Relaxed point defects in CdBe4Te5 (I-4m2)

Each is one defect in a periodic cell, named by the atoms that it adds and removes. Nearby atoms may have rearranged, and its site needn't be the most stable one. Unless it was free, the lattice is the bulk crystal's, which may come from another functional.

Te in place of one Be atom (Be35Cd9Te46, charge +2), loosely relaxed in r2SCAN+rVV10:
90
Lattice="12.2219 0 0 0 12.2219 0 6.1109 6.1109 14.8058" pbc="T T T"
Cd 12.222 0.001 0.006
Cd 0.001 4.067 0.001
Cd 12.215 8.154 0.001
Cd 4.038 12.215 0.005
Cd 8.182 12.216 0.006
Cd 3.902 4.032 0.108
Cd 8.327 4.043 0.111
Cd 3.882 8.168 0.114
Cd 8.319 8.173 0.105
Te 4.057 1.99 1.939
Te 8.17 1.992 1.938
Te 12.223 2.035 1.892
Te 4.071 6.1 1.903
Te 8.15 6.112 1.902
Te 12.22 6.109 1.874
Te 4.055 10.223 1.941
Te 8.169 10.213 1.937
Te 12.224 10.186 1.892
Be 2.022 6.108 3.245
Be 6.111 6.105 3.243
Be 10.199 6.11 3.245
Be 2.017 2.023 3.269
Be 6.114 2.033 3.254
Be 10.209 2.025 3.27
Be 2.017 10.193 3.271
Be 6.114 10.183 3.254
Be 10.208 10.194 3.268
Te 2.03 4.074 4.627
Te 6.111 4.073 4.617
Te 10.193 4.076 4.627
Te 2.03 8.141 4.63
Te 6.113 8.141 4.614
Te 10.19 8.144 4.626
Te 6.109 12.22 4.64
Te 2.017 12.22 4.661
Te 10.204 12.219 4.659
Be 4.073 4.101 5.983
Be 8.15 4.104 5.983
Be 12.223 4.089 6.003
Be 4.075 8.119 5.983
Be 8.149 8.123 5.984
Be 12.22 8.131 6.002
Be 4.069 12.221 6.005
Be 8.151 12.224 6.003
Be 12.221 12.222 6.035
Te 4.077 6.111 7.385
Te 8.145 6.113 7.385
Te 12.223 6.11 7.391
Te 4.094 10.163 7.365
Te 8.129 10.169 7.363
Te 12.225 10.173 7.393
Te 4.095 14.28 7.361
Te 8.13 14.281 7.362
Te 12.221 14.27 7.397
Be 10.181 6.114 8.745
Be 14.263 6.11 8.746
Be 10.176 10.101 8.709
Be 14.271 10.094 8.711
Be 10.173 14.348 8.714
Be 14.273 14.345 8.709
Be 6.111 6.11 8.764
Be 6.112 10.161 8.767
Be 6.112 14.285 8.765
Te 9.932 12.222 9.972
Te 14.514 12.22 9.966
Te 10.17 8.138 10.149
Te 6.113 12.223 10.127
Te 6.11 8.142 10.155
Te 14.273 8.132 10.151
Te 6.107 16.302 10.156
Te 10.17 16.315 10.152
Te 14.268 16.31 10.151
Be 8.136 8.132 11.546
Be 12.22 8.059 11.461
Be 16.306 8.133 11.547
Be 8.134 16.312 11.545
Be 16.301 16.311 11.547
Be 12.218 16.406 11.467
Be 8.064 12.221 11.59
Be 16.379 12.218 11.587
Te 12.22 12.242 11.781
Te 8.138 6.11 12.906
Te 12.221 6.125 12.925
Te 16.302 6.111 12.907
Te 8.145 10.183 12.884
Te 16.299 10.183 12.887
Te 8.136 14.26 12.883
Te 16.294 14.256 12.883
Te 12.224 9.702 13.23
Te 12.208 14.768 13.243

Te in place of one Be atom (Be35Cd9Te46, charge +1, atomic moments summing to 0.6 μB), relaxed in r2SCAN+rVV10:
90
Lattice="12.2219 0 0 0 12.2219 0 6.1109 6.1109 14.8058" pbc="T T T"
Cd 0.004 0.002 0.003
Cd 4.067 12.213 0
Cd 3.956 3.995 0.076
Cd 8.392 4.036 0.12
Cd 3.934 8.204 0.083
Cd 8.369 8.176 0.11
Te 4.048 1.983 1.946
Te 8.173 1.99 1.943
Te 12.225 2.041 1.883
Te 4.082 6.101 1.855
Te 8.16 6.106 1.897
Te 12.23 6.11 1.857
Te 4.048 10.222 1.948
Te 8.175 10.221 1.94
Te 12.225 10.182 1.883
Be 2.04 6.108 3.218
Be 6.105 6.106 3.223
Be 10.208 6.11 3.236
Be 2.015 2.018 3.273
Be 6.109 2.028 3.253
Be 10.211 2.02 3.269
Be 2.015 10.198 3.273
Be 6.112 10.182 3.251
Be 10.211 10.199 3.268
Te 2.034 4.081 4.618
Te 6.105 4.078 4.605
Te 10.203 4.077 4.624
Te 2.034 8.136 4.617
Te 6.108 8.134 4.607
Te 10.203 8.142 4.624
Te 6.112 12.216 4.642
Te 2.014 12.219 4.666
Te 10.21 12.22 4.665
Be 4.073 4.088 5.988
Be 8.146 4.106 5.969
Be 12.232 4.08 6.007
Be 4.073 8.131 5.987
Be 8.148 8.117 5.971
Be 12.232 8.139 6.006
Be 4.071 12.221 6.013
Be 8.151 12.223 6.006
Be 12.222 12.221 6.048
Te 8.121 10.153 7.347
Te 8.121 14.294 7.346
Te 4.084 6.109 7.378
Te 8.151 6.111 7.382
Te 12.228 6.109 7.386
Te 4.081 10.166 7.366
Te 12.232 10.172 7.398
Te 4.078 14.276 7.369
Te 12.225 14.268 7.401
Be 10.19 6.117 8.749
Be 14.273 6.111 8.748
Be 10.169 10.105 8.694
Be 10.166 14.345 8.698
Be 6.115 6.111 8.762
Be 6.101 10.168 8.756
Be 14.273 10.157 8.755
Be 6.101 14.277 8.756
Be 14.269 14.286 8.756
Te 9.916 12.224 9.92
Te 6.117 8.144 10.149
Te 10.182 8.144 10.149
Te 14.283 8.137 10.144
Te 6.056 12.222 10.119
Te 14.365 12.222 10.068
Te 10.178 16.313 10.148
Te 14.279 16.308 10.145
Te 6.113 16.301 10.15
Be 8.145 8.139 11.544
Be 12.241 8.061 11.464
Be 16.308 8.135 11.546
Be 8.043 12.223 11.507
Be 16.295 12.219 11.538
Be 8.142 16.307 11.543
Be 16.303 16.309 11.547
Be 12.237 16.401 11.467
Te 11.788 12.245 12.142
Te 8.146 6.111 12.908
Te 12.219 6.123 12.898
Te 16.303 6.112 12.91
Te 8.182 10.202 12.859
Te 16.33 10.187 12.879
Te 8.169 14.243 12.861
Te 16.315 14.253 12.875
Te 12.308 9.627 13.272
Te 12.287 14.851 13.29
Cd 6.155 10.179 14.781
Cd 6.138 14.269 14.781
Cd 14.268 18.327 14.801

Cd in place of one Te atom (Be36Cd10Te44, charge +2), relaxed in r2SCAN+rVV10:
90
Lattice="12.2219 0 0 0 12.2219 0 6.1109 6.1109 14.8058" pbc="T T T"
Te 4.099 2.038 1.832
Te 8.116 2.04 1.835
Te 12.224 6.024 1.875
Te 4.083 6.116 1.887
Te 8.141 6.118 1.889
Te 4.083 10.175 1.886
Te 8.141 10.176 1.888
Te 12.223 10.269 1.873
Cd 12.235 2.035 2.125
Be 2.06 6.118 3.222
Be 6.112 6.12 3.246
Be 10.167 6.121 3.221
Be 2.059 10.176 3.22
Be 6.112 10.176 3.246
Be 10.167 10.175 3.22
Be 6.111 2.037 3.266
Be 2.412 2.035 3.477
Be 9.807 2.038 3.48
Te 2.018 4.08 4.635
Te 6.111 4.075 4.627
Te 10.205 4.085 4.634
Te 2.026 8.148 4.614
Te 6.11 8.147 4.631
Te 10.199 8.148 4.616
Te 2.019 12.209 4.632
Te 6.112 12.221 4.627
Te 10.208 12.209 4.632
Be 4.11 4.07 6.047
Be 8.115 4.071 6.043
Be 4.074 8.149 6.004
Be 8.148 8.149 6.003
Be 12.224 8.149 6.013
Be 4.108 12.228 6.044
Be 8.118 12.231 6.042
Be 12.223 4.058 6.062
Be 12.225 12.238 6.062
Te 4.067 6.114 7.393
Te 8.154 6.114 7.391
Te 12.22 6.112 7.396
Te 4.067 10.184 7.39
Te 8.154 10.184 7.387
Te 12.223 10.184 7.397
Te 4.071 14.259 7.41
Te 8.15 14.261 7.41
Te 12.222 14.26 7.429
Be 6.111 6.109 8.774
Be 10.184 6.108 8.782
Be 14.258 6.109 8.782
Be 6.111 10.192 8.771
Be 10.183 10.194 8.779
Be 14.26 10.193 8.782
Be 6.112 14.264 8.798
Be 10.177 14.259 8.807
Be 14.268 14.261 8.809
Te 6.108 8.151 10.149
Te 10.186 8.152 10.15
Te 14.254 8.15 10.153
Te 6.107 12.22 10.168
Te 10.177 12.217 10.176
Te 14.263 12.218 10.176
Te 6.108 16.305 10.172
Te 10.177 16.303 10.173
Te 14.264 16.305 10.174
Be 12.219 8.149 11.543
Be 8.148 8.153 11.523
Be 16.291 8.15 11.526
Be 8.136 12.231 11.559
Be 12.22 12.225 11.555
Be 16.303 12.232 11.56
Be 8.139 16.294 11.561
Be 12.221 16.293 11.552
Be 16.303 16.297 11.564
Te 8.169 6.141 12.905
Te 12.219 6.114 12.896
Te 16.262 6.14 12.913
Te 8.161 10.164 12.909
Te 12.216 10.181 12.897
Te 16.263 10.164 12.909
Te 8.144 14.261 12.92
Te 12.221 14.259 12.905
Te 16.3 14.263 12.922
Cd 6.106 6.108 14.721
Cd 6.101 10.17 14.728
Cd 10.202 10.24 14.783
Cd 14.227 10.243 14.785
Cd 6.112 14.255 14.803
Cd 10.196 14.256 14.791
Cd 14.248 14.258 14.789
Cd 10.207 18.279 14.785
Cd 14.228 18.28 14.788

Cd in place of one Te atom (Be36Cd10Te44, charge -2, atomic moments summing to 1 μB), relaxed in r2SCAN+rVV10:
90
Lattice="12.2219 0 0 0 12.2219 0 6.1109 6.1109 14.8058" pbc="T T T"
Cd 12.219 0.592 0.032
Cd 12.227 3.437 0.021
Cd 12.228 8.117 0.178
Te 12.226 5.881 1.825
Te 12.22 10.364 1.813
Te 4.063 2.028 1.907
Te 8.167 2.022 1.907
Te 4.067 6.088 1.885
Te 8.164 6.088 1.885
Te 4.061 10.181 1.878
Te 8.156 10.18 1.884
Cd 12.223 2.021 2.358
Be 6.115 2.023 3.207
Be 1.996 6.067 3.225
Be 6.115 6.09 3.228
Be 10.233 6.064 3.227
Be 1.993 10.194 3.219
Be 6.108 10.177 3.225
Be 10.229 10.194 3.222
Be 2.133 2.021 3.392
Be 10.097 2.021 3.392
Te 6.112 4.059 4.64
Te 2.019 8.133 4.599
Te 6.112 8.134 4.625
Te 10.207 8.13 4.6
Te 6.115 12.205 4.639
Te 2.082 4.081 4.692
Te 10.143 4.079 4.695
Te 2.078 12.181 4.687
Te 10.144 12.182 4.687
Be 12.224 4.063 6.01
Be 4.059 8.134 6.001
Be 8.166 8.136 6
Be 12.225 8.135 6.004
Be 4.093 12.181 6.049
Be 12.221 12.208 6.004
Be 4.095 4.089 6.056
Be 8.129 4.088 6.057
Be 8.133 12.179 6.055
Te 4.085 6.122 7.428
Te 8.136 6.122 7.426
Te 12.222 6.097 7.397
Te 4.085 10.15 7.422
Te 8.137 10.148 7.428
Te 12.229 10.174 7.395
Te 4.078 14.245 7.41
Te 8.14 14.246 7.411
Te 12.221 14.246 7.385
Be 6.111 6.121 8.818
Be 10.192 6.105 8.79
Be 14.25 6.103 8.791
Be 6.109 10.151 8.816
Be 10.197 10.17 8.785
Be 14.254 10.169 8.793
Be 6.108 14.247 8.791
Be 10.198 14.246 8.774
Be 14.245 14.25 8.777
Te 6.109 8.137 10.2
Te 10.201 8.14 10.167
Te 14.242 8.136 10.171
Te 6.109 12.215 10.166
Te 10.196 12.217 10.161
Te 14.246 12.22 10.165
Te 6.106 16.279 10.166
Te 10.193 16.276 10.16
Te 14.247 16.278 10.168
Be 8.182 8.14 11.566
Be 12.218 8.138 11.585
Be 16.258 8.14 11.573
Be 8.156 12.225 11.559
Be 12.22 12.203 11.577
Be 16.286 12.222 11.566
Be 8.151 16.274 11.559
Be 12.218 16.296 11.575
Be 16.287 16.275 11.569
Te 8.111 6.079 12.869
Te 16.318 6.082 12.877
Te 8.114 10.2 12.868
Te 16.323 10.196 12.879
Te 16.349 14.247 12.943
Te 8.095 14.25 12.938
Te 12.223 14.25 12.929
Te 12.213 6.103 12.953
Te 12.221 10.173 12.952
Cd 10.09 6.124 14.794
Cd 14.329 6.118 14.796
Cd 10.099 10.154 14.792
Cd 14.338 10.151 14.796
Cd 10.153 14.244 14.8
Cd 14.294 14.245 14.802

Cd in place of one Te atom (Be36Cd10Te44, charge -4), relaxed in r2SCAN+rVV10:
90
Lattice="12.2219 0 0 0 12.2219 0 6.1109 6.1109 14.8058" pbc="T T T"
Cd 3.979 3.909 0.044
Cd 8.028 8.229 0.06
Cd 3.888 8.696 0.135
Cd 3.82 11.407 0.152
Te 3.959 6.132 1.675
Te 4.054 1.702 1.76
Te 12.211 2.025 1.82
Te 8.116 2.065 1.84
Te 12.149 6.135 1.827
Te 8.033 6.124 1.872
Te 8.361 10.244 1.95
Te 12.581 10.201 1.878
Te 4.663 9.819 2.736
Be 5.949 6.013 3.149
Be 10.457 10.209 3.149
Be 6.064 1.919 3.208
Be 2.071 1.971 3.164
Be 10.163 2.057 3.183
Be 2.021 6.108 3.162
Be 10.099 6.169 3.18
Be 2.374 10.083 3.439
Be 6.758 9.973 3.99
Te 2.013 4.042 4.545
Te 6.017 3.984 4.525
Te 10.144 4.106 4.576
Te 10.211 8.213 4.573
Te 10.26 12.264 4.614
Cd 5.844 7.825 4.652
Te 1.975 8.045 4.716
Te 2.086 12.224 4.659
Te 6.248 12.271 4.779
Be 7.943 8.668 5.535
Be 8.062 4.155 5.937
Be 4.03 4.061 5.97
Be 12.196 4.085 5.952
Be 12.173 8.129 5.997
Be 4.122 12.213 6.043
Be 12.264 12.25 6.012
Be 4.003 8.069 6.091
Be 8.246 12.355 6.1
Te 8.038 6.252 7.206
Te 3.953 6.043 7.426
Te 12.155 6.093 7.383
Te 4.001 10.17 7.386
Te 12.218 10.201 7.385
Te 8.18 10.29 7.404
Te 4.04 14.27 7.404
Te 12.213 14.293 7.391
Te 8.174 14.389 7.418
Be 6.063 6.114 8.661
Be 10.054 6.136 8.674
Be 6.06 10.218 8.686
Be 14.183 6.057 8.807
Be 10.191 10.225 8.772
Be 14.241 10.216 8.798
Be 6.093 14.304 8.757
Be 10.187 14.331 8.805
Be 14.23 14.279 8.809
Te 6.051 8.166 10.03
Te 10.159 8.165 10.106
Te 6.054 12.239 10.096
Te 6.067 16.331 10.126
Te 14.202 8.137 10.152
Te 14.204 12.249 10.206
Te 10.181 12.261 10.155
Te 14.187 16.283 10.227
Te 10.149 16.361 10.154
Be 8.059 8.183 11.417
Be 16.284 8.13 11.477
Be 8.086 12.226 11.475
Be 16.276 12.255 11.548
Be 8.081 16.333 11.531
Be 12.179 8.12 11.588
Be 12.171 12.254 11.638
Be 12.163 16.328 11.641
Be 16.266 16.307 11.56
Te 8.166 6.212 12.771
Te 8.133 10.18 12.812
Te 16.306 10.163 12.817
Te 8.118 14.228 12.787
Te 16.276 6.129 12.902
Te 12.17 10.168 12.94
Te 16.237 14.279 12.95
Te 12.079 6.129 12.992
Te 12.097 14.278 12.985
Cd 6.212 6.072 14.713
Cd 6.122 10.202 14.743
Cd 6.17 14.318 14.748
Cd 14.315 10.284 14.762
Cd 14.189 18.302 14.787

Cd in place of one Te atom (Be36Cd10Te44, charge -3, atomic moments summing to 0.5 μB), relaxed in r2SCAN+rVV10:
90
Lattice="12.2219 0 0 0 12.2219 0 6.1109 6.1109 14.8058" pbc="T T T"
Cd 3.978 3.915 0.045
Cd 8.044 8.21 0.038
Cd 3.92 8.742 0.098
Cd 3.865 11.441 0.118
Te 3.914 6.156 1.661
Te 4.059 1.706 1.759
Te 12.213 2.02 1.827
Te 8.128 2.056 1.845
Te 12.11 6.124 1.822
Te 7.982 6.145 1.904
Te 8.369 10.237 1.928
Te 12.581 10.205 1.867
Te 4.637 9.837 2.761
Be 1.978 6.087 3.147
Be 10.466 10.222 3.143
Be 6.069 1.943 3.194
Be 2.07 1.966 3.164
Be 10.175 2.061 3.194
Be 5.849 5.983 3.171
Be 10.073 6.155 3.189
Be 2.345 10.094 3.444
Be 6.779 10.082 3.907
Te 2.006 4.035 4.545
Te 6.01 3.988 4.548
Te 10.138 4.105 4.59
Cd 5.895 7.902 4.616
Te 10.212 8.217 4.563
Te 10.268 12.265 4.615
Te 1.939 8.033 4.688
Te 2.086 12.224 4.664
Te 6.262 12.311 4.773
Be 8.008 8.723 5.533
Be 4.017 4.037 5.976
Be 12.196 4.08 5.96
Be 8.066 4.162 5.961
Be 3.944 8 6.038
Be 12.157 8.12 6.015
Be 4.129 12.206 6.031
Be 12.268 12.248 6.021
Be 8.259 12.373 6.102
Te 8.05 6.257 7.228
Te 4.041 10.128 7.338
Te 3.978 6.025 7.424
Te 12.157 6.089 7.393
Te 12.224 10.191 7.385
Te 8.181 10.301 7.405
Te 4.047 14.252 7.406
Te 12.213 14.287 7.396
Te 8.174 14.39 7.43
Be 6.08 6.114 8.69
Be 10.062 6.129 8.694
Be 6.067 10.202 8.7
Be 14.193 6.065 8.803
Be 10.199 10.217 8.775
Be 14.263 10.191 8.771
Be 6.095 14.295 8.769
Be 10.19 14.33 8.811
Be 14.237 14.27 8.801
Te 6.05 8.167 10.068
Te 10.159 8.163 10.112
Te 6.057 12.225 10.108
Te 6.07 16.325 10.135
Te 14.213 8.138 10.151
Te 14.218 12.229 10.18
Te 10.183 12.254 10.152
Te 14.204 16.282 10.21
Te 10.156 16.354 10.165
Be 8.071 8.176 11.444
Be 16.271 8.14 11.511
Be 8.096 12.215 11.484
Be 8.087 16.323 11.538
Be 12.184 8.129 11.575
Be 12.184 12.244 11.614
Be 16.271 12.246 11.552
Be 12.182 16.326 11.625
Be 16.27 16.308 11.561
Te 8.161 6.198 12.788
Te 8.118 10.176 12.833
Te 8.132 14.219 12.796
Te 16.277 6.125 12.914
Te 12.161 10.172 12.933
Te 16.263 10.18 12.868
Te 16.251 14.274 12.942
Te 12.093 6.135 12.966
Te 12.116 14.27 12.962
Cd 6.203 6.084 14.718
Cd 6.104 10.186 14.747
Cd 6.177 14.307 14.749
Cd 14.245 10.272 14.796
Cd 14.177 18.313 14.777

Be in place of one Te atom (Be37Cd9Te44, charge +2), loosely relaxed in r2SCAN+rVV10:
90
Lattice="12.2219 0 0 0 12.2219 0 6.1109 6.1109 14.8058" pbc="T T T"
Cd 4.085 8.142 0.007
Cd 8.136 8.144 0.009
Cd 12.164 8.141 0.106
Cd 12.126 0.613 0.335
Cd 12.115 3.445 0.344
Te 3.815 2.033 1.684
Te 8.067 2.038 1.823
Te 12.189 5.894 1.809
Te 12.193 10.396 1.805
Te 4.041 6.125 1.929
Te 8.121 6.111 1.906
Te 4.041 10.157 1.931
Te 8.122 10.176 1.907
Be 1.964 6.093 3.219
Be 10.178 6.098 3.212
Be 1.963 10.197 3.219
Be 10.181 10.195 3.209
Be 6.134 2.038 3.279
Be 6.094 6.119 3.252
Be 6.094 10.175 3.254
Be 2.308 2.035 3.525
Be 9.714 2.035 3.529
Te 6.05 4.063 4.626
Te 10.163 4.076 4.649
Te 1.979 8.145 4.598
Te 6.085 8.147 4.64
Te 10.193 8.148 4.591
Te 6.051 12.234 4.625
Te 10.165 12.215 4.65
Te 1.978 4.08 4.665
Te 1.979 12.211 4.664
Be 8.097 4.074 6.043
Be 4.034 8.15 6.002
Be 8.142 8.152 5.992
Be 12.193 8.151 6.02
Be 8.098 12.233 6.042
Be 12.178 4.048 6.089
Be 4.049 4.071 6.065
Be 4.05 12.227 6.064
Be 12.181 12.252 6.089
Te 4.044 6.12 7.406
Te 8.12 6.121 7.396
Te 12.2 6.112 7.416
Te 4.043 10.181 7.405
Te 8.124 10.185 7.393
Te 12.2 10.192 7.416
Te 4.056 14.26 7.438
Te 8.116 14.265 7.425
Te 12.2 14.262 7.478
Be 6.089 6.127 8.788
Be 10.155 6.112 8.788
Be 14.243 6.115 8.81
Be 6.091 10.18 8.784
Be 10.155 10.193 8.787
Be 14.243 10.187 8.809
Be 6.096 14.262 8.826
Be 10.142 14.262 8.833
Be 14.264 14.262 8.853
Te 6.09 8.155 10.174
Te 10.16 8.153 10.164
Te 14.26 8.151 10.193
Te 6.096 12.208 10.2
Te 10.159 12.21 10.211
Te 14.272 12.209 10.212
Te 6.094 16.316 10.198
Te 10.16 16.315 10.21
Te 14.273 16.314 10.212
Be 8.144 8.157 11.53
Be 12.204 8.152 11.53
Be 16.279 8.15 11.611
Be 12.223 12.233 11.569
Be 16.309 12.208 11.634
Be 8.123 12.307 11.554
Be 8.121 16.214 11.553
Be 12.224 16.292 11.568
Be 16.309 16.316 11.634
Te 12.256 6.122 12.891
Te 12.255 10.179 12.891
Te 12.211 14.262 12.925
Te 16.403 6.141 13.002
Te 8.074 6.173 13.003
Te 8.055 10.13 13.012
Te 16.399 10.157 13.003
Te 8.103 14.259 12.99
Te 16.298 14.261 12.956
Be 8.123 8.146 14.607
Cd 10.258 10.386 14.73
Cd 10.272 18.123 14.735
Cd 14.297 10.264 14.771
Cd 14.302 18.253 14.772

Be in place of one Te atom (Be37Cd9Te44, charge +4), loosely relaxed in r2SCAN+rVV10:
90
Lattice="12.2219 0 0 0 12.2219 0 6.1109 6.1109 14.8058" pbc="T T T"
Cd 12.193 0.022 0.023
Cd 0.029 4.054 0.034
Cd 4.119 4.218 0.011
Cd 0.029 8.17 0.067
Te 8.373 5.973 1.823
Te 3.793 10.328 1.841
Te 8.142 1.862 1.921
Te 12.218 2.04 1.917
Te 4.065 2.202 1.927
Te 12.38 6.113 1.921
Be 6.641 7.681 1.932
Te 12.035 10.202 1.923
Te 4.474 6.457 2.032
Te 7.803 9.859 2.064
Be 6.345 5.347 2.898
Be 5.802 10.761 2.942
Be 6.096 2.008 3.271
Be 10.204 1.989 3.263
Be 2.011 2.092 3.271
Be 1.829 10.285 3.303
Be 10.403 6.072 3.355
Be 2.073 6.181 3.401
Be 10.095 10.135 3.36
Te 6.173 3.978 4.742
Te 10.221 4.033 4.652
Te 2.081 4.119 4.665
Te 10.221 8.108 4.686
Te 2.009 8.23 4.671
Te 6.033 12.249 4.716
Te 10.131 12.19 4.66
Te 1.981 12.284 4.668
Be 8.143 12.221 6.046
Be 8.239 4.033 6.073
Be 4.06 4.079 6.062
Be 12.249 4.088 6.062
Be 12.235 8.159 6.119
Be 12.185 12.233 6.064
Be 3.976 12.266 6.066
Be 8.586 8.121 6.396
Be 3.638 8.196 6.383
Te 4.104 6.127 7.424
Te 12.234 6.113 7.448
Te 8.111 10.19 7.435
Te 12.213 10.204 7.45
Te 8.151 14.235 7.442
Te 4.057 14.282 7.44
Te 12.211 14.272 7.423
Te 8.132 6.071 7.451
Te 4.076 10.24 7.46
Be 10.202 6.116 8.841
Be 14.26 6.124 8.839
Be 10.185 10.186 8.836
Be 6.103 14.268 8.81
Be 10.19 14.264 8.814
Be 14.241 14.279 8.811
Be 6.111 6.142 8.858
Be 6.099 10.172 8.861
Be 14.235 10.202 8.853
Te 6.103 8.158 10.225
Te 10.174 8.152 10.213
Te 14.256 8.159 10.215
Te 6.116 12.23 10.189
Te 10.172 12.225 10.185
Te 14.261 12.246 10.195
Te 6.1 16.308 10.185
Te 10.168 16.302 10.191
Te 14.26 16.31 10.192
Be 12.217 12.2 11.524
Be 12.215 16.344 11.53
Be 12.213 8.147 11.584
Be 16.283 8.136 11.605
Be 8.147 8.183 11.607
Be 8.147 12.225 11.576
Be 16.297 12.209 11.562
Be 8.132 16.326 11.57
Be 16.29 16.315 11.566
Te 12.198 14.269 12.832
Te 8.091 6.137 12.92
Te 12.163 6.104 12.948
Te 12.228 10.205 12.923
Te 16.348 10.185 12.933
Te 8.077 14.274 12.908
Te 16.402 14.258 12.903
Te 16.257 6.082 12.964
Te 8.173 10.235 12.973
Cd 14.296 14.158 14.538
Cd 10.156 14.538 14.645
Cd 14.288 9.856 14.693
Cd 10.096 6.343 14.773
Cd 14.204 18.207 14.784

Be in place of one Te atom (Be37Cd9Te44, charge -4), loosely relaxed in r2SCAN+rVV10:
90
Lattice="12.2219 0 0 0 12.2219 0 6.1109 6.1109 14.8058" pbc="T T T"
Cd 8.177 8.146 -0.001
Cd 12.219 8.143 0.109
Cd 12.258 0.621 0.443
Cd 12.246 3.448 0.447
Te 4.072 2.039 1.869
Te 8.153 2.032 1.862
Te 4.056 6.094 1.867
Te 8.167 6.088 1.868
Te 12.227 6.054 1.897
Te 4.043 10.204 1.86
Te 8.157 10.203 1.865
Te 12.203 10.231 1.89
Be 12.218 2.028 2.281
Be 1.888 2.03 3.042
Be 10.327 2.022 3.049
Be 6.113 2.036 3.148
Be 6.111 6.096 3.197
Be 1.983 10.183 3.248
Be 6.1 10.196 3.192
Be 1.997 6.101 3.254
Be 10.229 6.098 3.254
Be 10.216 10.181 3.255
Te 10.164 4.046 4.606
Te 2.056 4.051 4.606
Te 6.11 4.067 4.612
Te 2.047 8.144 4.637
Te 6.106 8.147 4.606
Te 10.167 8.14 4.64
Te 2.054 12.232 4.6
Te 6.105 12.222 4.609
Te 10.162 12.231 4.612
Be 12.22 4.07 5.941
Be 12.22 12.224 5.933
Be 4.051 4.093 5.987
Be 8.165 4.091 5.99
Be 4.071 8.146 6.014
Be 8.142 8.147 6.013
Be 12.22 8.147 6.005
Be 4.048 12.2 5.985
Be 8.162 12.2 5.99
Te 12.218 14.256 7.349
Te 4.077 6.113 7.409
Te 8.133 6.113 7.409
Te 12.223 6.101 7.379
Te 4.079 10.179 7.405
Te 8.132 10.181 7.405
Te 12.219 10.194 7.38
Te 4.064 14.258 7.374
Te 8.142 14.258 7.376
Be 10.199 14.26 8.744
Be 6.104 6.121 8.8
Be 10.19 6.117 8.776
Be 14.248 6.118 8.782
Be 6.105 10.175 8.797
Be 10.188 10.178 8.777
Be 14.246 10.178 8.782
Be 6.101 14.258 8.753
Be 14.236 14.261 8.751
Te 6.098 12.235 10.148
Te 10.188 12.233 10.145
Te 6.1 16.282 10.147
Te 10.19 16.289 10.145
Te 10.18 8.147 10.168
Te 14.251 8.149 10.176
Te 6.098 8.151 10.168
Te 14.243 12.232 10.153
Te 14.246 16.29 10.153
Be 12.211 8.147 11.57
Be 16.277 8.15 11.609
Be 8.148 8.152 11.586
Be 8.151 12.201 11.554
Be 12.211 12.211 11.558
Be 16.274 12.196 11.571
Be 8.15 16.319 11.554
Be 12.215 16.309 11.559
Be 16.279 16.326 11.571
Te 8.03 6.093 12.892
Te 12.207 6.105 12.934
Te 16.397 6.095 12.92
Te 8.023 10.207 12.892
Te 12.209 10.19 12.929
Te 16.405 10.204 12.917
Te 8.109 14.262 12.908
Te 12.219 14.26 12.916
Te 16.321 14.262 12.914
Cd 14.364 6.15 14.754
Cd 10.042 6.158 14.758
Cd 10.044 10.146 14.754
Cd 14.366 10.143 14.754
Cd 10.147 14.256 14.799

Be in place of one Te atom (Be37Cd9Te44, charge +1, atomic moments summing to 0.4 μB), loosely relaxed in r2SCAN+rVV10:
90
Lattice="12.2219 0 0 0 12.2219 0 6.1109 6.1109 14.8058" pbc="T T T"
Cd 0.04 0.512 0.009
Cd 8.162 4.069 0.006
Cd 12.22 8.179 0.049
Cd 8.172 12.206 0.001
Te 12.208 5.764 1.615
Te 12.222 10.385 1.76
Te 4.066 2.018 1.866
Te 8.193 2.025 1.904
Cd 12.048 2.544 1.891
Te 4.082 6.098 1.874
Te 8.13 6.105 1.88
Te 4.073 10.173 1.884
Te 8.148 10.18 1.887
Be 1.999 6.037 3.124
Be 10.201 6.042 3.154
Be 6.107 6.101 3.247
Be 1.999 10.174 3.173
Be 6.111 10.169 3.237
Be 10.219 10.196 3.186
Be 6.128 2.028 3.263
Be 10.066 2.027 3.448
Be 2.304 2.004 3.467
Te 1.977 8.1 4.532
Te 10.236 8.117 4.538
Te 1.99 4.067 4.636
Te 6.103 4.064 4.642
Te 6.107 8.133 4.626
Te 2.006 12.181 4.641
Te 6.108 12.209 4.63
Te 10.172 4.093 4.682
Te 10.188 12.186 4.664
Be 4.084 4.063 6.042
Be 4.036 8.126 5.958
Be 8.177 8.13 5.965
Be 12.219 8.125 5.992
Be 4.084 12.206 6.03
Be 8.133 12.206 6.04
Be 8.115 4.08 6.064
Be 12.199 4.064 6.082
Be 12.209 12.215 6.062
Te 4.057 6.115 7.389
Te 8.144 6.127 7.406
Te 12.223 6.118 7.429
Te 4.057 10.156 7.376
Te 8.158 10.155 7.384
Te 12.226 10.161 7.4
Te 4.064 14.244 7.41
Te 8.148 14.249 7.418
Te 12.221 14.245 7.446
Be 6.102 6.121 8.783
Be 10.173 6.122 8.807
Be 14.267 6.116 8.811
Be 6.108 10.166 8.762
Be 10.186 10.18 8.785
Be 14.261 10.172 8.791
Be 14.271 14.248 8.829
Be 6.109 14.251 8.796
Be 10.173 14.25 8.826
Te 6.103 8.154 10.172
Te 10.176 8.168 10.191
Te 14.274 8.159 10.2
Te 6.104 12.201 10.169
Te 10.17 12.198 10.202
Te 14.277 12.193 10.203
Te 6.104 16.299 10.164
Te 10.177 16.305 10.188
Te 14.272 16.301 10.196
Be 12.223 8.142 11.569
Be 8.138 8.161 11.574
Be 16.309 8.15 11.596
Be 8.12 12.219 11.587
Be 12.224 12.21 11.574
Be 16.324 12.203 11.602
Be 8.128 16.297 11.568
Be 12.224 16.296 11.573
Be 16.318 16.301 11.586
Te 8.148 6.129 12.915
Te 12.24 6.111 12.929
Te 12.23 10.17 12.936
Te 8.125 14.262 12.928
Te 12.224 14.252 12.915
Te 16.311 14.254 12.932
Te 16.337 6.128 12.952
Te 8.04 10.187 13.013
Te 16.425 10.169 13.048
Be 6.141 10.167 14.458
Cd 10.17 10.199 14.787
Cd 10.184 14.256 14.79
Cd 14.259 14.263 14.798
Cd 10.19 18.287 14.788
